Relaxed structures from a DFT study of the aqueous oxidation of the Ge-H bond of GeH(GeH3)2-H (a cluster model of germanium) by H2O2; 6 further explicit waters, one-step oxidation

They can include metastable forms and fragments. Learned potentials proposed many of the starting structures.

The reactants' complex (3 Ge, 22 H and 8 O atoms, singlet), relaxed in B3LYP-D4 in a continuum of water:
33
pbc="F F F"
Ge 1.157 2.163 2.373
Ge 0.71 1.605 0.046
Ge -1.092 2.964 -0.866
H 0.344 0.117 -0.073
O 0.682 -2.962 -0.215
O 1.915 -3.066 -0.951
O -0.388 -0.181 -3.299
O -1.086 -0.87 2.938
O 1.327 -1.77 2.068
O 2.126 -0.875 -2.482
O -1.494 -1.765 -1.35
O -2.655 -0.393 0.747
H 2.166 1.175 2.999
H 1.743 3.586 2.488
H -0.14 2.115 3.209
H 1.995 1.831 -0.784
H -1.334 2.659 -2.362
H -0.774 4.467 -0.732
H -2.41 2.685 -0.11
H 0.952 -2.498 0.635
H 1.939 -2.227 -1.499
H -0.597 0.743 -3.089
H -0.872 -0.713 -2.621
H -1.65 -0.667 2.148
H -0.973 -0.019 3.388
H 0.463 -1.409 2.401
H 1.876 -0.985 1.913
H 1.238 -0.568 -2.798
H 2.461 -0.14 -1.944
H -2.063 -2.476 -1.682
H -2.252 -0.861 -0.023
H -2.624 0.548 0.513
H -0.691 -2.215 -0.984

The products' complex (3 Ge, 22 H and 8 O atoms, singlet), relaxed in B3LYP-D4 in a continuum of water:
33
pbc="F F F"
Ge -0.296 2.389 2.915
Ge 1.379 2.256 1.144
Ge 1.205 3.926 -0.62
H 0.977 -0.107 0.851
O 1.3 -3.05 -0.652
O 1.031 0.68 0.247
O 1.553 -0.616 -2.047
O -1.62 0.565 -0.549
O 0.726 -1.613 1.68
O -1.112 -1.098 -2.757
O -1.474 -3.253 -0.983
O -2.019 -1.545 1.096
H -0.218 1.138 3.814
H -0.076 3.643 3.784
H -1.702 2.458 2.287
H 2.816 2.123 1.703
H -0.237 3.954 -1.163
H 2.167 3.584 -1.775
H 1.558 5.32 -0.068
H 1.484 -2.262 -1.21
H -0.678 0.689 -0.281
H 1.458 -0.022 -1.257
H 2.308 -0.282 -2.554
H -1.992 -0.714 0.548
H -1.552 0.056 -1.389
H 0.998 -2.192 0.928
H -0.255 -1.63 1.642
H -0.149 -0.939 -2.647
H -1.281 -1.92 -2.248
H -2.037 -4.036 -1.076
H -1.802 -2.767 -0.188
H -2.813 -1.486 1.648
H 0.352 -3.247 -0.822

A reactant or product on its own (14 H and 8 O atoms, singlet), relaxed in B3LYP-D4 in a continuum of water:
22
pbc="F F F"
O 0.122 2.539 -1.541
O 1.68 1.181 0.272
O -0.799 -1.682 -0.928
O -1.845 0.866 -0.525
O 1.767 -0.974 -1.426
O -0.648 -2.128 1.764
O -1.357 1.069 2.086
O -0.072 0.43 2.226
H 0.423 2.308 -2.433
H 0.781 2.126 -0.933
H 1.065 0.94 1.012
H 2.472 1.553 0.69
H -1.534 -0.043 -0.743
H 0.146 -1.502 -1.178
H -1.207 1.467 -0.976
H -1.138 -2.31 -1.583
H 2.409 -1.629 -1.114
H 1.84 -0.218 -0.793
H -0.774 -2.078 0.784
H -1.51 -2.39 2.12
H -1.532 1.021 1.096
H -0.286 -0.545 2.122
